Relaxed structures from a DFT study of C2H5 adsorbed on Rh(211)

They can include metastable forms and reference structures, such as a clean host or a free molecule. Learned potentials proposed many of the starting structures, and made any amorphous part.

A slab (C2H5Rh72), relaxed in rev-vdW-DF2 with the first 36 atoms held:
79
Lattice="10.4379 0 0 -2.0876 10.227 0 0 0 25" pbc="T T F"
Rh 9.394 0.852 6
Rh 7.307 2.557 6
Rh 5.219 4.261 6
Rh 3.131 5.966 6
Rh 1.044 7.67 6
Rh -1.044 9.375 6
Rh 3.479 0 6.778
Rh 1.392 1.704 6.778
Rh -0.696 3.409 6.778
Rh 7.654 5.114 6.778
Rh 5.567 6.818 6.778
Rh 3.479 8.523 6.778
Rh 5.915 0.852 7.556
Rh 3.827 2.557 7.556
Rh 1.74 4.261 7.556
Rh -0.348 5.966 7.556
Rh 8.002 7.67 7.556
Rh 5.915 9.375 7.556
Rh 0 0 8.334
Rh 8.35 1.704 8.334
Rh 6.263 3.409 8.334
Rh 4.175 5.114 8.334
Rh 2.088 6.818 8.334
Rh 0 8.523 8.334
Rh 2.436 0.852 9.112
Rh 0.348 2.557 9.112
Rh 8.698 4.261 9.112
Rh 6.611 5.966 9.112
Rh 4.523 7.67 9.112
Rh 2.436 9.375 9.112
Rh 6.959 0 9.89
Rh 4.871 1.704 9.89
Rh 2.783 3.409 9.89
Rh 0.696 5.114 9.89
Rh -1.392 6.818 9.89
Rh 6.959 8.523 9.89
Rh 9.385 0.838 10.655
Rh 7.295 2.546 10.654
Rh 5.204 4.249 10.656
Rh 3.118 5.951 10.657
Rh 1.032 7.656 10.657
Rh -1.056 9.36 10.655
Rh 1.376 1.68 11.396
Rh 9.723 3.384 11.398
Rh 7.634 5.095 11.395
Rh 5.543 6.798 11.398
Rh 3.461 8.5 11.397
Rh 1.371 10.205 11.396
Rh 5.92 0.849 12.184
Rh 3.841 2.542 12.206
Rh 1.746 4.253 12.183
Rh -0.349 5.965 12.177
Rh 7.992 7.674 12.179
Rh 5.917 9.38 12.176
Rh 10.433 0 13.041
Rh 8.351 1.7 13.03
Rh 6.27 3.422 13.023
Rh 4.175 5.115 13.041
Rh 2.084 6.814 13.042
Rh -0.006 8.52 13.043
Rh 2.415 0.84 13.694
Rh 0.339 2.55 13.695
Rh 8.69 4.258 13.693
Rh 6.602 5.963 13.697
Rh 4.513 7.67 13.7
Rh 2.406 9.344 13.686
Rh 4.844 1.68 14.445
Rh 2.741 3.365 14.417
Rh 0.657 5.072 14.414
Rh 9.006 6.778 14.414
Rh 6.916 8.49 14.416
Rh 4.795 10.207 14.463
C 6.2 0.973 16.184
H 7.33 2.838 16.187
H 5.146 1.452 16.302
H 6.061 0.045 16.772
H 8.229 1.438 16.811
C 7.238 1.914 16.777
H 6.965 2.195 17.81

A slab (C2H5Rh72), relaxed in rev-vdW-DF2 with the first 36 atoms held:
79
Lattice="10.4379 0 0 -2.0876 10.227 0 0 0 25" pbc="T T F"
Rh 9.394 0.852 6
Rh 7.307 2.557 6
Rh 5.219 4.261 6
Rh 3.131 5.966 6
Rh 1.044 7.67 6
Rh -1.044 9.375 6
Rh 3.479 0 6.778
Rh 1.392 1.704 6.778
Rh -0.696 3.409 6.778
Rh 7.654 5.114 6.778
Rh 5.567 6.818 6.778
Rh 3.479 8.523 6.778
Rh 5.915 0.852 7.556
Rh 3.827 2.557 7.556
Rh 1.74 4.261 7.556
Rh -0.348 5.966 7.556
Rh 8.002 7.67 7.556
Rh 5.915 9.375 7.556
Rh 0 0 8.334
Rh 8.35 1.704 8.334
Rh 6.263 3.409 8.334
Rh 4.175 5.114 8.334
Rh 2.088 6.818 8.334
Rh 0 8.523 8.334
Rh 2.436 0.852 9.112
Rh 0.348 2.557 9.112
Rh 8.698 4.261 9.112
Rh 6.611 5.966 9.112
Rh 4.523 7.67 9.112
Rh 2.436 9.375 9.112
Rh 6.959 0 9.89
Rh 4.871 1.704 9.89
Rh 2.783 3.409 9.89
Rh 0.696 5.114 9.89
Rh -1.392 6.818 9.89
Rh 6.959 8.523 9.89
Rh 9.379 0.84 10.656
Rh 7.294 2.542 10.657
Rh 5.207 4.247 10.657
Rh 3.119 5.951 10.655
Rh 1.035 7.656 10.655
Rh -1.056 9.364 10.654
Rh 1.371 1.686 11.395
Rh 9.719 3.389 11.398
Rh 7.636 5.091 11.397
Rh 5.547 6.795 11.396
Rh 3.464 8.498 11.395
Rh 1.373 10.202 11.398
Rh 5.921 0.844 12.183
Rh 3.826 2.555 12.177
Rh 1.729 4.265 12.179
Rh -0.346 5.971 12.176
Rh 8.007 7.667 12.184
Rh 5.928 9.36 12.206
Rh 0.007 0.012 13.023
Rh 8.35 1.705 13.041
Rh 6.259 3.405 13.042
Rh 4.169 5.111 13.043
Rh 2.083 6.818 13.041
Rh 0 8.518 13.03
Rh 2.427 0.849 13.693
Rh 0.339 2.554 13.697
Rh 8.688 4.261 13.7
Rh 6.581 5.935 13.685
Rh 4.502 7.658 13.694
Rh 2.426 9.368 13.695
Rh 4.832 1.663 14.414
Rh 2.744 3.369 14.414
Rh 0.653 5.081 14.416
Rh 6.93 8.497 14.446
Rh 4.829 10.183 14.417
Rh 8.97 6.797 14.463
C 8.28 7.783 16.186
H -1.045 9.658 16.208
H 7.225 8.259 16.304
H 8.144 6.851 16.769
H -0.127 8.258 16.805
C -1.124 8.725 16.785
H -1.392 8.987 17.824

A slab (C2H5Rh72), relaxed in rev-vdW-DF2 with the first 36 atoms held:
79
Lattice="10.4379 0 0 -2.0876 10.227 0 0 0 25" pbc="T T F"
Rh 9.394 0.852 6
Rh 7.307 2.557 6
Rh 5.219 4.261 6
Rh 3.131 5.966 6
Rh 1.044 7.67 6
Rh -1.044 9.375 6
Rh 3.479 0 6.778
Rh 1.392 1.704 6.778
Rh -0.696 3.409 6.778
Rh 7.654 5.114 6.778
Rh 5.567 6.818 6.778
Rh 3.479 8.523 6.778
Rh 5.915 0.852 7.556
Rh 3.827 2.557 7.556
Rh 1.74 4.261 7.556
Rh -0.348 5.966 7.556
Rh 8.002 7.67 7.556
Rh 5.915 9.375 7.556
Rh 0 0 8.334
Rh 8.35 1.704 8.334
Rh 6.263 3.409 8.334
Rh 4.175 5.114 8.334
Rh 2.088 6.818 8.334
Rh 0 8.523 8.334
Rh 2.436 0.852 9.112
Rh 0.348 2.557 9.112
Rh 8.698 4.261 9.112
Rh 6.611 5.966 9.112
Rh 4.523 7.67 9.112
Rh 2.436 9.375 9.112
Rh 6.959 0 9.89
Rh 4.871 1.704 9.89
Rh 2.783 3.409 9.89
Rh 0.696 5.114 9.89
Rh -1.392 6.818 9.89
Rh 6.959 8.523 9.89
Rh 9.38 0.839 10.656
Rh 7.293 2.542 10.654
Rh 5.207 4.248 10.655
Rh 3.12 5.951 10.656
Rh 1.032 7.654 10.652
Rh -1.056 9.36 10.654
Rh 1.372 1.685 11.393
Rh 9.719 3.389 11.395
Rh 7.634 5.092 11.395
Rh 5.547 6.795 11.399
Rh 3.465 8.496 11.396
Rh 1.375 10.204 11.393
Rh 5.92 0.844 12.177
Rh 3.824 2.558 12.174
Rh 1.733 4.265 12.18
Rh -0.369 5.978 12.195
Rh 7.985 7.682 12.197
Rh 5.928 9.365 12.195
Rh 0.007 0.009 13.019
Rh 8.352 1.699 13.038
Rh 6.26 3.405 13.042
Rh 4.174 5.112 13.046
Rh 2.082 6.817 13.036
Rh 0.004 8.532 13.02
Rh 2.431 0.847 13.691
Rh 0.342 2.549 13.692
Rh 8.686 4.238 13.691
Rh 6.598 5.932 13.686
Rh 4.502 7.657 13.692
Rh 2.423 9.364 13.692
Rh 4.836 1.662 14.409
Rh 2.747 3.365 14.414
Rh 0.657 5.065 14.409
Rh 4.813 10.194 14.407
Rh -1.372 6.774 14.451
Rh 6.96 8.49 14.504
C 8.321 8.13 16.109
H 6.087 8.455 16.191
H -1.48 9.012 16.241
H 8.925 7.196 16.371
C 7.013 8.152 16.852
H 6.716 7.176 17.252
H 6.977 8.934 17.624

A slab (C2H5Rh72), relaxed in rev-vdW-DF2 with the first 36 atoms held:
79
Lattice="10.4379 0 0 -2.0876 10.227 0 0 0 25" pbc="T T F"
Rh 9.394 0.852 6
Rh 7.307 2.557 6
Rh 5.219 4.261 6
Rh 3.131 5.966 6
Rh 1.044 7.67 6
Rh -1.044 9.375 6
Rh 3.479 0 6.778
Rh 1.392 1.704 6.778
Rh -0.696 3.409 6.778
Rh 7.654 5.114 6.778
Rh 5.567 6.818 6.778
Rh 3.479 8.523 6.778
Rh 5.915 0.852 7.556
Rh 3.827 2.557 7.556
Rh 1.74 4.261 7.556
Rh -0.348 5.966 7.556
Rh 8.002 7.67 7.556
Rh 5.915 9.375 7.556
Rh 0 0 8.334
Rh 8.35 1.704 8.334
Rh 6.263 3.409 8.334
Rh 4.175 5.114 8.334
Rh 2.088 6.818 8.334
Rh 0 8.523 8.334
Rh 2.436 0.852 9.112
Rh 0.348 2.557 9.112
Rh 8.698 4.261 9.112
Rh 6.611 5.966 9.112
Rh 4.523 7.67 9.112
Rh 2.436 9.375 9.112
Rh 6.959 0 9.89
Rh 4.871 1.704 9.89
Rh 2.783 3.409 9.89
Rh 0.696 5.114 9.89
Rh -1.392 6.818 9.89
Rh 6.959 8.523 9.89
Rh 9.382 0.839 10.655
Rh 7.291 2.544 10.655
Rh 5.207 4.248 10.657
Rh 3.121 5.952 10.658
Rh 1.033 7.655 10.655
Rh -1.053 9.36 10.657
Rh 1.371 1.677 11.397
Rh 9.723 3.39 11.393
Rh 7.633 5.092 11.398
Rh 5.549 6.797 11.399
Rh 3.459 8.498 11.396
Rh 1.376 10.203 11.396
Rh 5.925 0.836 12.201
Rh 3.829 2.553 12.18
Rh 1.74 4.258 12.175
Rh -0.355 5.966 12.178
Rh 8.008 7.674 12.178
Rh 5.913 9.38 12.177
Rh 8.358 1.714 13.021
Rh 6.263 3.408 13.041
Rh 4.173 5.111 13.043
Rh 2.087 6.816 13.046
Rh -0.001 8.521 13.04
Rh 8.339 10.214 13.043
Rh 2.421 0.842 13.693
Rh 0.34 2.548 13.692
Rh 8.691 4.251 13.694
Rh 6.607 5.957 13.702
Rh 4.508 7.656 13.692
Rh 2.42 9.364 13.694
Rh 4.817 1.666 14.412
Rh 2.742 3.365 14.415
Rh 0.662 5.067 14.412
Rh 9.021 6.772 14.413
Rh 4.842 10.218 14.444
Rh 6.886 8.474 14.458
H 8.494 1.058 16.228
C 7.071 9.208 16.375
H 5.02 10.078 16.409
H 8.12 9.529 16.472
C 8.191 0.1 16.68
H 6.887 8.306 16.982
H 8.074 0.275 17.767

A slab (C2H5Rh72), relaxed in rev-vdW-DF2 with the first 36 atoms held:
79
Lattice="10.4379 0 0 -2.0876 10.227 0 0 0 25" pbc="T T F"
Rh 9.394 0.852 6
Rh 7.307 2.557 6
Rh 5.219 4.261 6
Rh 3.131 5.966 6
Rh 1.044 7.67 6
Rh -1.044 9.375 6
Rh 3.479 0 6.778
Rh 1.392 1.704 6.778
Rh -0.696 3.409 6.778
Rh 7.654 5.114 6.778
Rh 5.567 6.818 6.778
Rh 3.479 8.523 6.778
Rh 5.915 0.852 7.556
Rh 3.827 2.557 7.556
Rh 1.74 4.261 7.556
Rh -0.348 5.966 7.556
Rh 8.002 7.67 7.556
Rh 5.915 9.375 7.556
Rh 0 0 8.334
Rh 8.35 1.704 8.334
Rh 6.263 3.409 8.334
Rh 4.175 5.114 8.334
Rh 2.088 6.818 8.334
Rh 0 8.523 8.334
Rh 2.436 0.852 9.112
Rh 0.348 2.557 9.112
Rh 8.698 4.261 9.112
Rh 6.611 5.966 9.112
Rh 4.523 7.67 9.112
Rh 2.436 9.375 9.112
Rh 6.959 0 9.89
Rh 4.871 1.704 9.89
Rh 2.783 3.409 9.89
Rh 0.696 5.114 9.89
Rh -1.392 6.818 9.89
Rh 6.959 8.523 9.89
Rh 9.379 0.84 10.657
Rh 7.294 2.542 10.657
Rh 5.207 4.247 10.657
Rh 3.119 5.951 10.656
Rh 1.034 7.656 10.656
Rh -1.055 9.364 10.655
Rh 1.371 1.686 11.396
Rh 9.719 3.389 11.398
Rh 7.635 5.091 11.395
Rh 5.546 6.795 11.396
Rh 3.464 8.499 11.395
Rh 1.373 10.201 11.399
Rh 5.921 0.845 12.183
Rh 3.824 2.555 12.177
Rh 1.729 4.266 12.179
Rh -0.346 5.97 12.174
Rh 8.007 7.666 12.184
Rh 5.928 9.358 12.206
Rh 0.006 0.012 13.025
Rh 8.35 1.708 13.042
Rh 6.259 3.405 13.042
Rh 4.169 5.111 13.045
Rh 2.084 6.819 13.04
Rh -0.003 8.516 13.037
Rh 2.426 0.85 13.695
Rh 0.339 2.555 13.696
Rh 8.687 4.264 13.697
Rh 6.581 5.937 13.685
Rh 4.504 7.659 13.694
Rh 2.426 9.368 13.695
Rh 4.832 1.663 14.414
Rh 2.743 3.37 14.414
Rh 0.652 5.084 14.415
Rh 6.933 8.51 14.445
Rh 4.828 10.184 14.416
Rh 8.971 6.799 14.469
C 8.246 7.714 16.207
H 7.448 8.562 16.245
H -1.282 8.256 16.523
H 6.871 6.155 16.877
C 7.805 6.639 17.195
H 8.573 5.859 17.303
H 7.637 7.078 18.195
